Relaxed structures: Al3Ca on amorphous SiO2

The learned potential PET-MAD made the oxide and the electrode by melting and quenching. DFT then relaxed the atoms toward forces of 0.1 eV/Å.

A periodic stack of oxide and electrode (Al39Ca13O68Si34), relaxed in r2SCAN:
154
Lattice="10.5 0 0 0 10.5 0 0 0 25.9265" pbc="T T T"
O 1.613 4.129 0.03
O 3.753 8.617 0.013
Si 5.339 2.216 0.19
Si 2.167 8.282 0.248
O 4.822 0.671 0.288
O 1.729 6.715 0.326
O 6.325 9.027 0.327
O 4.068 3.178 0.376
O 8.246 4.335 0.527
Si 4.843 9.598 0.707
O 8.746 10.128 0.66
Si 2.704 3.624 1.102
O 6.534 2.437 1.248
Si 7.671 9.067 1.231
O 8.44 7.62 1.296
O 1.71 9.249 1.452
Si 7.885 3.223 1.703
O 9.091 2.149 1.94
O 2.085 2.373 1.898
O 3.032 4.792 2.17
O 4.615 9.466 2.307
O 7.189 9.376 2.74
Si 8.722 7.05 2.771
O 10.482 10.409 2.917
O 9.73 5.754 3
Si 1.494 9.749 3.006
O 7.527 3.888 3.145
Si 9.713 1.32 3.227
Si 1.907 2.113 3.494
Si 5.732 9.697 3.452
O 2.352 0.533 3.624
O 7.309 6.784 3.557
O 5.011 4.022 3.706
Si 3.513 4.61 3.709
O 5.894 0.762 3.819
O 9.616 7.941 3.85
O 1.939 8.429 3.831
O 0.351 2.266 3.9
O 8.535 1.086 4.276
O 2.665 3.31 4.323
Si 6.458 3.883 4.379
O 3.424 6.072 4.387
Si 10.128 6.477 4.472
O 5.391 8.874 4.792
Si 7.063 1.09 4.916
Si 2.416 7.279 4.932
O 1.059 6.344 5.093
Si 7.435 6.455 5.15
O 6.685 2.602 5.342
O 6.577 5.128 5.412
O 8.977 6.065 5.543
O 7.026 10.414 6.014
O 6.998 7.576 6.227
O 2.874 7.962 6.257
Si 6.114 9.04 6.321
Ca 2.362 9.346 7.783
Ca 2.356 2.949 7.909
Al 10.103 1.059 8.087
Al 8.625 3.355 8.371
Ca 7.285 6.315 8.387
Al 0.201 5.064 8.507
Al 8.778 9.361 8.501
Al 5.968 3.246 8.602
Al 5.917 9.344 8.851
Al 4.548 1.076 9.145
Al 4.311 5.109 9.39
Al 7.571 1.047 9.539
Al 10.448 7.562 9.477
Al 4.45 7.596 10.178
Al 10.448 2.646 10.277
Al 10.212 10.388 10.592
Al 9.35 5.395 10.707
Al 2.017 8.788 10.793
Al 2.342 1.361 10.883
Al 7.378 3.37 10.991
Al 4.678 2.958 11.084
Ca 1.927 4.722 11.41
Ca 7.738 8.481 11.441
Al 5.316 5.69 11.957
Ca 4.887 10.302 12.101
Al 8.352 1.038 12.217
Al 0.147 7.384 12.229
Al 9.572 3.446 12.665
Al 3.286 7.407 12.758
Al 7.944 5.762 12.862
Al 3.346 2.305 13.349
Ca 0.998 10.477 13.628
Ca 6.367 3.157 13.977
Al 3.619 5.05 14.069
Al 1.045 6.098 14.33
Al 9.174 7.984 14.401
Al 7.311 10.141 14.369
Al 1.11 3.385 14.461
Al 9.137 1.748 14.777
Al 3.37 8.758 14.916
Al 9.057 4.764 14.966
Ca 6.01 7.064 14.967
Al 4.485 0.673 15.156
Al 0.867 8.194 15.965
Al 3.039 6.496 16.354
Al 6.632 1.259 16.477
Ca 3.641 3.281 16.623
Al 0.583 2.051 16.653
Al 8.427 3.13 16.919
Ca 9.211 10.07 17.08
Ca 0.386 5.244 17.31
Ca 2.585 10.127 17.506
O 3.261 0.039 19.809
O 3.303 2.895 19.957
O 4.594 5.403 19.981
O 7.802 1.233 20.138
O 4.905 8.176 20.134
O 9.836 9.962 20.344
O 5.769 3.122 20.509
O 5.535 0.409 20.626
Si 2.88 1.476 20.639
Si 4.475 9.683 20.606
Si 4.373 3.94 20.681
O 1.278 1.386 20.771
Si 6.456 1.731 20.908
Si 4.842 6.72 20.939
Si 8.517 0.141 21.096
Si 0.303 0.289 21.428
O 7.45 9.631 21.788
O 6.167 6.336 21.857
O 3.566 6.752 21.957
O 3.628 1.455 22.095
O 3.903 9.432 22.099
O 9.496 0.944 22.162
O 3.835 4.212 22.198
O 6.979 1.948 22.432
O 1.085 9.868 22.479
Si 4.013 0.205 23.103
Si 3.538 5.569 23.087
Si 6.824 9.515 23.316
Si 6.221 6.522 23.518
O 5.572 0.076 23.604
O 6.125 8.121 23.607
O 8.267 3.822 23.82
Si 7.342 2.5 23.91
O 2.132 5.574 23.871
O 4.841 5.82 24.052
Si 1.332 10.076 24.076
O 2.819 0.262 24.202
O 8.194 9.62 24.158
O 7.5 6.091 24.426
O 5.917 2.67 24.659
O 0.082 0.357 24.75
O 1.411 8.653 24.784
O 8.228 1.551 24.863
O 10.115 5.5 24.926
Si 8.567 4.951 24.964
Si 9.001 0.175 25.089
Si 1.228 5.523 25.247

A periodic stack of oxide and electrode (Al39Ca13O68Si34), relaxed in r2SCAN:
154
Lattice="10.5 0 0 0 10.5 0 0 0 26.5974" pbc="T T T"
O 3.617 0.345 0.092
O 1.369 6.39 0.122
O 2.597 4.114 0.852
O 5.288 9.031 1.038
Si 6.694 8.273 1.213
O 10.001 7.998 1.29
Si 4.207 10.173 1.421
Si 0.497 6.734 1.462
O 7.827 9.347 1.585
O 10.2 5.337 1.702
O 10.066 0.079 2.04
O 1.626 1.857 2.032
O 2.962 9.351 2.063
Si 9.307 9.161 2.207
O 4.887 0.837 2.305
Si 2.368 3.307 2.264
O 6.54 7.115 2.378
O 9.799 2.732 2.714
O 1.462 7.215 2.693
Si 0.231 1.374 2.757
O 3.77 3.081 3.006
Si 10.277 4.284 2.951
O 3.994 7.078 3.063
Si 2.733 8.121 3.09
O 1.385 4.165 3.239
Si 5.47 7.485 3.532
Si 4.621 1.814 3.584
O 9.134 8.659 3.741
O 5.649 9.109 3.813
O 9.394 5.026 4.039
O 0.537 0.84 4.255
O 5.942 2.422 4.278
O 2.683 8.825 4.544
O 3.7 0.917 4.587
O 5.679 7.186 5.171
Si 8.915 8.527 5.354
Si 5.891 8.867 5.428
Si 3.251 10.1 5.407
O 7.205 4.796 5.508
Si 8.784 5.296 5.506
O 8.084 2.336 5.741
Si 6.597 3.08 5.703
Si 0.452 0.39 5.816
O 8.937 6.934 5.76
O 7.429 9.104 5.826
O 10.028 9.528 6.005
O 4.637 9.573 6.174
O 1.971 10.497 6.323
O 9.626 4.329 6.5
O 10.443 1.665 6.637
Si 9.226 2.746 6.869
Ca 5.402 5.527 6.969
O 8.684 2.681 8.335
Al 2.514 5.4 8.345
Ca 6.743 2.237 9.005
Al 5.309 9.777 9.37
Al 1.929 3.05 9.657
Al 4.262 7.258 9.706
Ca 1.225 8.381 9.694
Al 0.176 5.34 9.75
Al 4.314 4.198 10.042
Al 6.55 5.669 10.002
Al 7.97 9.822 10.019
Al 4.056 1.439 10.498
Al 8.795 7.271 10.494
Al 8.63 4.31 11.08
Al 2.391 5.662 11.196
Al 1.467 0.718 11.291
Al 9.034 1.413 11.332
Al 6.274 8.234 11.547
Al 3.824 9.413 11.663
Al 0.617 3.432 11.928
Al 6.241 0.523 12.018
Al 6.158 3.478 12.095
Al 9.843 9.366 12.122
Al 4.75 5.86 12.336
Al 7.397 6.174 12.785
Ca 0.02 6.403 13.017
Al 1.823 9.054 13.293
Al 0.554 1.014 13.836
Al 8.189 0.388 13.888
Ca 3.718 1.754 13.919
Ca 8.714 3.498 14.019
Ca 4.953 8.31 14.492
Al 1.106 3.692 14.598
Al 3.316 5.061 14.601
Al 5.955 4.646 14.727
Al 9.982 9.029 14.974
Al 7.867 6.834 15.343
Al 1.778 7.18 15.47
Al 6.817 1.915 15.817
Al 1.986 10.023 15.831
Al 10.136 5.529 15.965
Al 7.64 9.708 16.218
Al 4.59 3.252 16.639
Ca 9.929 1.385 16.656
Al 4.469 5.934 16.861
Al 6.298 7.858 17.391
Al 3.197 8.291 17.425
Ca 7.478 4.638 17.629
Ca 1.733 4.075 17.727
Ca 4.942 0.361 17.792
Ca 10.282 7.978 17.891
O 0.563 2.14 18.356
Si 0.75 1.901 19.907
Ca 4.66 7.484 19.863
O 8.498 4.678 19.988
Si 10.317 4.532 20.102
O 2.365 2.217 20.175
O 4.865 0.936 20.284
O 0.399 0.356 20.363
O 5.973 5.77 20.657
O 10.427 8.158 20.69
Si 3.791 2.14 20.847
O 10.411 2.986 20.779
O 4.541 3.552 21.015
Si 7.566 5.385 21.099
Si 0.223 9.646 21.39
O 0.079 5.54 21.469
O 8.296 6.737 21.587
Si 4.867 0.27 21.821
Si 5.373 4.679 21.791
Si 9.917 6.959 21.751
O 4.209 9.264 21.898
O 6.921 4.354 22.249
O 3.742 1.376 22.307
O 1.58 9.48 22.272
O 9.398 9.839 22.332
O 6.209 0.387 22.704
O 4.421 5.364 22.875
Si 2.946 9.054 22.994
O 10.159 7.579 23.252
O 2.963 7.486 23.395
Si 9.222 8.868 23.647
O 10.389 1.891 23.827
O 7.772 8.201 23.895
Si 3.984 6.396 24.058
Si 6.329 0.626 24.336
O 3.26 9.982 24.262
O 5.323 7.207 24.471
O 7.792 1.258 24.678
O 5.012 1.469 24.786
Si 9.407 1.022 24.861
O 9.619 9.887 24.853
O 2.321 1.844 25.027
Si 6.55 8.145 24.953
Si 0.82 2.444 25.103
O 6.118 9.7 25.071
Si 3.548 0.809 25.171
O 3.276 5.533 25.223
O 1.029 4.038 25.357
O 10.223 1.705 26.139
Si 2.061 5.009 26.196
O 7.035 7.583 26.384

A periodic stack of oxide and electrode (Al39Ca13O68Si34), relaxed in r2SCAN:
154
Lattice="10.5 0 0 0 10.5 0 0 0 26.8674" pbc="T T T"
Si 3.167 5.51 0.167
O 0.918 2.227 0.265
Si 1.722 9.688 0.384
O 1.664 5.647 0.783
Si 0.53 6.811 0.783
O 1.252 8.241 0.863
O 4.087 4.677 1.229
Si 4.137 3.041 1.349
O 6.525 8.505 1.331
O 1.785 0.189 1.645
Si 1.411 1.768 1.759
O 9.976 6.804 1.996
O 5.391 2.387 2.106
O 2.76 2.593 2.086
O 7.166 0.378 2.452
Si 6.951 9.266 2.7
O 0.205 1.983 2.819
Si 6.392 1.649 3.137
O 8.387 8.624 3.217
Si 9.506 7.444 3.404
O 7.334 2.841 3.721
O 5.633 9.09 3.657
O 8.781 6.231 4.193
O 10.451 4.113 4.301
O 0.395 7.737 4.267
O 3.231 0.112 4.397
O 5.647 0.985 4.419
Si 0.046 2.477 4.368
Si 4.775 10.106 4.637
O 4.62 4.376 4.665
O 2.337 5.814 5.002
O 1.392 2.007 5.073
Si 9.575 5.188 5.12
O 9.177 2.03 5.195
Si 7.806 2.97 5.286
Si 1.256 6.966 5.455
Si 2.57 1.027 5.639
Si 3.821 5.481 5.604
Si 4.807 3.286 5.927
O 8.43 4.371 5.929
O 3.815 2.045 6.013
O 4.457 6.883 6.027
O 6.39 2.918 6.106
O 4.665 9.398 6.085
O 0.036 6.035 6.163
O 2.097 8.006 6.368
O 2.052 0.234 6.878
O 4.027 4.433 6.915
Si 3.811 8.194 6.855
Ca 1.038 9.515 8.299
Ca 9.265 5.444 8.438
Al 5.748 1.478 8.732
Al 8.172 0.577 8.839
Ca 3.536 3.7 9.047
Al 8.433 8.358 8.989
Al 3.951 8.145 9.386
Al 6.214 6.549 9.644
Al 6.764 3.838 9.664
Al 1.859 6.48 9.748
Al 6.305 9.489 10.039
Al 3.829 0.393 10.217
Al 9.076 2.572 10.403
Al 0.783 4.126 10.431
Al 1.326 1.48 10.67
Al 10.234 7.475 10.799
Al 6.533 1.338 11.278
Al 3.912 6.094 11.473
Al 7.772 7.578 11.564
Al 8.999 5.084 11.713
Al 5.177 3.664 11.788
Ca 9.096 10.295 11.88
Ca 1.992 9.111 11.958
Al 2.678 3.613 12.289
Al 6.436 5.73 12.717
Al 1.376 5.999 12.703
Al 4.067 1.345 12.807
Ca 5.237 8.83 13.033
Ca 0.103 2.709 13.459
Al 9.852 7.69 13.537
Ca 7.143 2.73 13.984
Al 8.958 5.304 14.386
Ca 4.059 5.51 14.69
Al 2.762 10.417 14.743
Al 1.9 7.85 14.773
Al 10.336 10.092 14.857
Al 2.744 2.759 14.992
Al 6.931 7.053 15.009
Al 5.376 0.596 15.299
Al 7.597 9.647 15.338
Al 0.97 5.235 15.416
Al 0.64 1.603 16.356
Al 4.993 3.046 16.422
Al 9.479 3.784 16.471
Al 6.976 4.849 16.487
Ca 9.479 7.341 16.81
Ca 4.777 8.496 16.853
Al 1.529 9.451 17.027
Al 3.264 0.981 17.24
Al 2.172 6.816 17.16
Ca 7.706 1.464 17.386
Ca 2.033 3.856 17.979
O 8.246 1.512 19.726
O 0.168 2.758 20.053
O 0.264 0.018 20.26
Si 9.847 1.36 20.323
O 0.653 7.791 20.585
O 1.293 5.086 20.724
O 6.676 0.085 21.241
Si 7.626 1.403 21.324
Si 0.497 3.76 21.291
Si 0.479 9.258 21.301
Si 1.314 6.572 21.451
O 9.189 1.403 21.836
O 2.809 7.035 21.887
O 9.703 4.294 22.13
O 4.54 9.04 22.094
O 9.587 9.187 22.12
O 1.834 9.426 22.227
O 6.829 2.43 22.314
O 1.398 2.873 22.308
Si 5.89 9.837 22.48
Si 3.112 8.46 22.633
O 0.431 6.44 22.82
O 7.05 8.831 23.044
Si 10.102 5.19 23.448
Si 8.612 9.202 23.394
O 5.444 0.544 23.484
Si 6.061 2.044 23.722
Si 1.236 2.854 23.927
O 8.55 0.166 24.064
O 5.012 3.191 24.143
O 3.222 8.224 24.236
O 0.634 4.308 24.34
O 8.833 5.657 24.322
O 0.238 1.752 24.52
O 9.236 8.207 24.471
O 2.641 2.449 24.561
O 6.974 1.91 25.051
Si 3.844 3.225 25.275
Si 8.924 6.914 25.361
Si 7.965 0.715 25.474
O 3.31 4.71 25.621
Si 3.831 8.307 25.742
O 5.413 8.53 25.677
Si 0.126 1.3 26.066
O 7.589 7.215 26.202
O 0.655 10.275 26.183
O 10.193 6.625 26.291
O 7.409 9.949 26.273
O 9.067 1.371 26.436
O 3.156 9.55 26.52
Si 6.727 8.536 26.604
O 4.227 2.498 26.67
O 3.646 6.994 26.659

A periodic stack of oxide and electrode (Al39Ca13O68Si34), relaxed in r2SCAN:
154
Lattice="10.5 0 0 0 10.5 0 0 0 25.3868" pbc="T T T"
Si 7.335 4.117 0.041
O 6.049 5.092 0.117
O 0.085 2.898 0.485
O 8.649 4.744 0.74
Si 4.557 5.431 0.653
O 6.969 2.772 0.85
O 8.282 9.152 1.024
O 2.578 2.267 1.113
O 0.633 5.366 1.225
Si 10.046 4.176 1.321
O 4.477 6.852 1.423
Si 3.408 8.071 1.46
O 4.066 4.297 1.685
O 1.95 7.518 1.871
O 4.949 1.871 2.221
Si 3.629 2.827 2.211
O 9.84 7.439 2.245
Si 6.479 2.397 2.336
Si 0.715 6.593 2.288
Si 9.084 8.855 2.404
O 3.818 9.2 2.517
O 10.244 9.989 2.682
O 7.563 1.318 2.903
O 9.883 3.802 2.896
O 6.42 3.651 3.41
O 8.028 8.91 3.616
O 2.989 2.918 3.685
O 0.816 5.867 3.741
Si 4.12 9.157 4.121
Si 10.449 4.568 4.226
Si 0.214 10.417 4.179
O 1.348 1.037 4.269
O 5.51 8.372 4.311
Si 7.94 1.134 4.479
O 4.217 0.191 4.649
O 7.464 6.631 4.631
Si 7.053 8.193 4.744
O 9.356 0.497 4.896
Si 2.046 2.387 4.917
O 2.95 8.356 4.886
Si 6.561 3.41 5.021
O 0.865 3.547 5.085
O 0.482 9.086 5.066
O 6.732 0.335 5.153
O 7.956 2.584 5.184
O 9.302 4.97 5.247
O 5.351 2.477 5.575
Si 5.278 0.833 5.709
Si 8.035 5.779 5.91
O 6.758 4.645 6.032
Si 1.768 8.475 6.062
O 7.321 8.63 6.259
O 2.571 2.322 6.415
Ca 9.295 9.485 6.853
O 5.036 0.348 7.192
Ca 0.957 3.844 7.609
Ca 5.905 8.921 8.062
Al 8.679 6.509 8.151
Al 1.658 9.642 8.169
Al 0.817 7.138 8.276
Ca 3.592 1.558 8.405
Ca 6.891 3.97 8.421
Al 4.415 6.009 8.982
Al 0.292 0.961 9.3
Al 8.156 0.517 9.384
Al 3.104 8.242 9.701
Al 9.217 8.466 9.927
Al 6.964 6.479 10.231
Al 9.271 2.843 10.306
Al 9.778 5.492 10.31
Al 2.06 5.551 10.3
Al 6.313 1.84 10.68
Al 4.475 3.944 10.695
Al 1.666 2.793 10.843
Al 6.966 9.059 11.132
Al 4.665 10.283 11.138
Al 2.052 10.483 11.179
Al 0.91 7.942 11.344
Al 7.39 4.157 11.829
Ca 4.075 7.191 12.29
Ca 9.491 0.167 12.376
Al 9.997 3.623 12.81
Al 2.777 4.034 12.928
Al 1.035 5.929 13.133
Ca 8.554 7.011 13.093
Al 6.288 1.682 13.401
Al 1.657 1.647 13.51
Al 5.394 4.474 13.586
Al 6.215 9.273 13.636
Al 3.701 10.467 13.687
Al 1.616 8.358 14.18
Al 5.904 6.872 14.738
Al 4.075 2.577 14.894
Al 10.101 1.647 15.132
Al 7.876 0.242 15.192
Al 0.646 3.971 15.206
Al 10.112 9.303 15.507
Ca 7.743 3.984 15.628
Al 0.006 6.52 15.614
Al 4.034 8.597 15.586
Ca 3.17 5.649 15.708
Al 5.387 0.422 15.796
Ca 2.22 0.883 16.767
Ca 7.75 7.325 17.038
Al 1.598 8.208 17.005
O 7.006 5.181 17.52
Si 3.467 4.034 18.176
O 2.42 2.614 18.668
Si 6.519 4.435 18.841
O 4.991 3.836 18.897
O 7.645 3.229 19.086
O 10.341 3.498 19.437
O 2.296 4.825 19.527
Si 1.46 3.435 19.729
Ca 2.262 7.001 19.783
Si 8.943 2.79 19.934
O 9.274 1.185 19.953
O 6.563 5.526 20.105
O 8.563 7.283 20.11
O 0.134 9.341 20.193
Si 9.585 8.27 20.899
Si 9.852 0.112 20.986
Si 7.437 6.475 21.041
O 1.526 2.929 21.287
O 8.537 3.1 21.472
O 8.761 9.52 21.602
O 6.618 7.663 21.793
O 10.438 7.338 21.935
O 0.156 0.747 22.249
O 8.221 5.629 22.166
O 2.233 5.106 22.419
Si 1.329 3.77 22.653
Si 8.703 4.162 22.659
O 4.807 9.411 22.942
O 10.292 4.184 22.98
O 3.114 7.422 22.971
Si 6.183 8.483 23.116
Si 0.185 7.676 23.531
O 0.958 9.098 23.526
Si 0.359 0.082 23.736
Si 2.519 6.078 23.669
O 7.767 3.756 23.906
Si 4.046 8.345 23.936
O 7.234 9.352 23.932
O 1.95 3.157 24.006
O 1.071 6.543 24.234
O 5.433 7.476 24.175
O 9.306 7.846 24.34
O 9.441 0.004 24.487
O 1.357 0.838 24.716
O 3.49 5.494 24.797
Si 8.547 9.21 24.834
Si 1.5 2.32 25.324
O 3.344 8.717 25.333

A periodic stack of oxide and electrode (Al39Ca13O68Si34), relaxed in r2SCAN:
154
Lattice="10.5 0 0 0 10.5 0 0 0 26.3329" pbc="T T T"
O 1.748 1.386 0.446
Si 1.174 5.691 0.421
Si 0.819 2.738 0.55
O 7.749 9.665 0.631
O 4.933 8.038 0.797
O 1.401 4.178 0.986
O 1.214 9.344 1.004
Si 5.935 4.89 1.274
O 7.159 6.025 1.44
O 10.141 2.442 1.646
O 4.503 5.591 1.571
O 0.772 6.765 1.585
Si 4.394 7.164 2.048
Si 1.396 8.172 2.117
Si 7.845 9.904 2.207
O 2.934 7.761 2.433
O 6.72 0.552 2.503
O 6.505 4.084 2.615
O 9.358 10.373 2.585
O 9.16 4.643 2.724
Si 7.677 5.245 2.799
Si 9.853 3.229 3.021
O 7.496 8.669 3.213
O 5.276 7.226 3.401
O 0.693 8.787 3.488
Si 5.717 0.559 3.745
O 0.77 3.471 3.784
O 4.732 9.761 3.824
Si 10.434 10.21 3.785
O 1.106 0.864 3.944
O 4.725 1.838 3.884
O 8.927 2.341 4.04
O 7.578 6.196 4.09
Si 6.689 7.575 4.126
Si 1.251 2.297 4.784
O 6.601 0.521 5.127
Si 3.835 9.369 5.174
O 9.507 10.479 5.174
O 2.702 2.706 5.341
Si 4.082 1.898 5.385
Si 9.235 1.619 5.474
O 6.496 7.956 5.68
O 3.705 0.375 5.88
O 0.168 2.182 5.995
O 5.276 2.453 6.362
Si 6.526 1.4 6.525
O 8.075 1.949 6.541
Ca 7.769 9.238 7.052
Ca 5.168 6.853 7.36
O 6.322 0.377 7.715
Al 2.096 7.415 8.913
Al 3.15 5.032 9.122
Al 1.389 3.006 9.195
Al 0.256 5.367 9.289
Ca 4.852 0.245 9.432
Al 8.101 5.688 9.393
Al 1.317 0.48 9.612
Al 6.802 7.968 9.829
Al 5.692 4.67 9.871
Al 9.234 1.039 10.013
Al 4.372 7.159 10.618
Ca 9.845 8.361 10.551
Al 3.526 2.997 10.847
Al 7.825 3.214 10.753
Al 2.441 9.038 10.915
Al 7.331 9.942 11.591
Al 0.478 2.869 11.741
Al 9.358 5.167 11.796
Ca 1.702 6.04 11.831
Al 2.654 0.891 12.211
Al 4.525 4.997 12.33
Al 4.697 9.448 12.364
Al 8.802 1.506 12.648
Ca 6.923 6.894 12.841
Ca 5.602 1.991 12.976
Al 1.225 9.261 13.301
Al 2.661 3.575 13.452
Al 9.944 7.066 13.635
Al 8.938 9.572 13.777
Al 8.121 3.786 13.982
Al 0.156 4.515 14.25
Ca 3.451 7.009 14.419
Al 3.576 0.045 14.702
Al 6.207 9.372 14.674
Ca 0.686 1.48 14.834
Al 5.726 4.645 14.865
Al 8.056 1.157 15.393
Al 3.863 2.872 15.725
Al 8.547 7.727 15.84
Al 0.524 6.633 16.088
Al 1.823 9.045 16.11
Al 6.064 6.985 16.168
Al 5.61 0.933 16.281
Al 1.607 4.144 16.418
Al 9.754 9.924 16.72
Al 4.543 9.044 16.836
Ca 8.542 4.496 17.059
Ca 3.034 6.609 17.947
Ca 2.706 0.975 17.982
Si 0.874 3.996 18.792
Ca 8.055 7.574 19.01
O 7.86 5.284 19.127
O 1.78 2.686 19.442
O 9.819 3.708 19.355
O 1.492 5.47 19.491
Si 8.523 4.334 20.247
O 2.5 0.327 20.375
O 2.521 7.809 20.431
Si 9.906 10.367 20.599
Si 1.699 1.793 20.834
O 9.103 7.47 20.817
O 7.395 3.331 20.936
Si 1.993 6.26 20.854
O 0.204 1.339 21.117
Si 2.129 9.327 21.126
O 3.253 5.319 21.307
O 0.556 9.333 21.32
O 9.197 4.961 21.564
O 8.64 10.317 21.691
O 2.434 2.756 21.941
O 0.836 6.352 21.923
Si 9.692 6.478 21.88
O 4.944 3.369 22.039
Si 6.525 2.996 22.282
Si 3.468 3.998 22.27
O 2.942 9.473 22.517
O 6.767 1.422 22.646
Si 8.128 0.577 22.995
O 9.302 6.766 23.414
O 9.266 1.629 23.521
O 6.888 3.838 23.621
O 3.187 4.659 23.754
O 2.472 7.352 23.895
Si 2.795 8.95 24.041
O 7.926 10.103 24.291
Si 3.215 6.063 24.582
O 4.196 9.087 24.839
O 1.718 9.863 24.847
O 4.747 6.503 24.868
Si 9.259 6.446 24.972
Si 9.484 1.873 25.09
O 6.644 8.126 25.138
Si 7.315 3.956 25.17
O 8.134 5.334 25.293
O 0.185 2.917 25.398
Si 5.125 7.944 25.521
Si 7.927 9.019 25.493
O 8.127 2.608 25.639
O 0.098 5.789 25.578
O 9.118 7.93 25.638
O 10.03 0.478 25.824
O 2.587 6.014 26.066
O 6.047 4.09 26.212
Si 1.063 10.494 26.197

A periodic stack of oxide and electrode (Al39Ca13O68Si34), relaxed in r2SCAN:
154
Lattice="10.5 0 0 0 10.5 0 0 0 24.8743" pbc="T T T"
O 9.027 3.381 0.438
Si 6.633 5.566 0.367
Si 3.878 6.629 0.427
O 3.013 5.249 0.65
O 5.481 10.314 0.694
Si 4.165 0.777 0.843
O 5.371 6.362 0.929
O 8.048 10.475 0.89
O 0.671 6.23 1.028
Si 0.339 7.817 0.956
O 9.221 7.894 1.068
O 2.882 10.349 1.136
O 0.971 3.537 1.265
O 3.316 7.744 1.426
Si 1.635 5.025 1.467
O 7.767 5.645 1.534
Si 9.967 3.039 1.697
O 4.257 1.871 2.066
O 1.088 8.699 2.114
Si 2.687 9.062 2.093
O 9.812 1.467 2.163
Si 8.417 6.991 2.151
Si 8.368 0.662 2.323
O 7.355 1.897 2.63
O 7.214 7.819 2.834
O 9.49 3.997 2.92
O 1.845 5.103 3.082
O 5.693 3.793 3.28
O 9.574 6.729 3.264
Si 4.492 2.655 3.458
O 3.453 9.472 3.454
O 8.133 10.132 3.574
Si 6.813 2.731 3.888
Si 7.346 8.776 4.135
O 3.111 3.1 4.179
Si 1.925 4.203 4.405
Si 9.454 4.002 4.527
O 5.526 1.836 4.551
O 5.822 8.975 4.697
O 8.05 3.178 4.859
O 0.497 3.456 4.894
Si 9.649 6.962 4.868
Si 4.141 8.991 4.873
O 3.415 7.518 5.047
O 8.427 8.028 5.164
O 9.331 5.397 5.368
O 0.645 7.345 5.383
O 2.158 5.211 5.647
Si 2.198 6.891 5.982
O 3.751 9.992 6.068
Ca 5.028 1.192 6.886
Ca 0.978 4.112 7.549
Al 4.486 4.414 8.016
Ca 2.276 9.851 7.95
Al 3.173 6.901 8.314
Al 7.28 10.248 8.546
Ca 7.636 4.372 8.813
Al 7.829 7.632 9.017
Al 9.696 1.884 9.116
Al 3.028 2.247 9.164
Al 0.553 7.231 9.467
Al 4.973 8.658 9.451
Al 9.783 9.622 9.498
Al 2.635 4.905 9.928
Al 5.128 6.066 10.214
Al 5.17 3.18 10.359
Al 7.364 1.637 10.546
Al 1.141 2.722 10.959
Al 2.79 7.631 11.018
Al 7.474 9.36 11.089
Al 8.396 6.281 11.189
Al 0.471 5.415 11.445
Ca 4.034 0.465 11.503
Al 9.852 0.711 11.646
Al 6.428 4.892 12.133
Ca 10.291 8.333 12.584
Ca 9.026 3.387 12.796
Ca 3.333 4.412 12.788
Al 5.907 2.475 13.003
Ca 5.277 7.761 13.032
Al 7.533 0.51 13.128
Al 1.497 1.83 13.526
Al 7.925 6.434 13.92
Al 2.32 7.214 13.928
Al 2.66 9.93 14.072
Al 0.296 5.471 14.45
Al 9.841 0.406 14.695
Al 6.048 4.499 14.899
Al 7.677 9.002 14.934
Al 4.19 2.055 14.961
Al 5.12 10.046 15.161
Al 10.372 2.876 15.607
Al 3.895 5.88 15.587
Al 0.756 8.806 15.59
Al 2.315 3.784 15.685
Al 8.531 4.681 15.893
Al 9.272 7.237 16.058
Al 3.342 8.428 16.271
Ca 7.326 1.544 16.431
Ca 2.095 0.895 16.994
Ca 6.231 7.507 17.367
Ca 1.322 6.233 17.571
O 7.36 0.85 18.779
O 9.501 2.184 19.298
Si 6.668 9.766 19.344
O 1.879 2.252 19.427
O 6.407 6.893 19.353
O 4.551 2.888 19.836
Si 7.994 1.854 19.894
O 7.128 3.221 20.025
O 1.487 6.213 20.019
Si 0.355 2.409 20.12
Si 3.139 2.539 20.512
O 7.872 9.258 20.55
O 0.22 3.935 20.709
O 5.831 10.441 20.742
Si 5.729 3.564 20.771
Si 6.385 6.502 20.859
O 5.495 5.125 21.017
Si 1.441 4.904 21.113
O 0.444 1.251 21.217
O 2.696 3.918 21.262
O 3.224 7.753 21.294
O 8.042 1.189 21.388
Si 1.723 7.245 21.353
O 7.865 6.107 21.468
O 3.316 1.339 21.556
Si 7.201 10.276 21.64
O 0.755 8.474 21.7
O 5.708 7.624 21.897
O 5.568 2.898 22.267
O 1.455 5.956 22.355
Si 4.283 8.073 22.489
Si 0.326 1.04 22.802
O 7.939 3.424 22.942
Si 8.481 6.307 22.931
O 4.022 9.633 22.909
Si 3.299 0.584 22.985
O 9.127 7.766 23.005
Si 10.372 8.739 23.059
O 9.852 10.279 23.097
O 7.018 9.965 23.248
O 1.731 0.511 23.372
O 10.422 2.501 23.376
O 9.612 5.185 23.382
Si 6.5 3.057 23.572
Si 9.313 3.628 23.735
O 3.883 7.153 23.775
O 7.268 6.328 23.986
O 3.94 1.429 24.236
O 6.69 1.731 24.422
O 0.762 8.397 24.375
Si 6.828 0.171 24.704
O 6.088 4.144 24.701
